Relaxed structures from a DFT study of the aqueous cleavage of the Sn-O bond of Sn(OH)3-OSn(OH)3 (a cluster model of SnO2) by OH⁻; no further explicit waters, hydrolysis

They can include metastable forms and fragments. Learned potentials proposed many of the starting structures.

The reactants' complex (7 H, 8 O and 2 Sn atoms, charge -1, singlet), relaxed in B3LYP-D4 in a continuum of water:
17
pbc="F F F"
O -0.917 -0.139 -2.407
Sn -0.889 -1.555 -1.009
O -2.74 -2.112 -0.537
O -0.303 -3.3 -1.758
O 0.198 -0.961 0.499
Sn 0.687 0.985 1.009
O 0.745 1.479 -0.967
O -1.066 1.231 1.981
O 1.151 2.884 1.625
O 2.364 0.274 1.883
H -0.345 0.586 -2.044
H -3.25 -1.377 -0.157
H 0.611 -3.263 -2.085
H 0.841 2.439 -1.075
H -1.595 0.422 1.893
H 2.077 3.089 1.425
H 2.429 -0.682 1.724

The products' complex (7 H, 8 O and 2 Sn atoms, charge -1, singlet), relaxed in B3LYP-D4 in a continuum of water:
17
pbc="F F F"
O 2.164 -0.746 -0.484
Sn 1.643 -0.311 1.386
O 0.083 -1.431 1.909
O 3.158 -0.689 2.597
O 1.257 1.611 1.599
Sn -1.474 0.817 -0.998
O -2.024 -0.719 0.192
O -0.787 2.247 0.068
O 0.03 0.042 -2.11
O -3.062 1.017 -2.197
H 1.427 -0.497 -1.099
H -0.684 -1.229 1.315
H 3.423 -1.624 2.565
H -2.357 -1.478 -0.316
H 0.466 1.861 1.004
H -0.276 -0.685 -2.679
H -2.989 1.812 -2.752
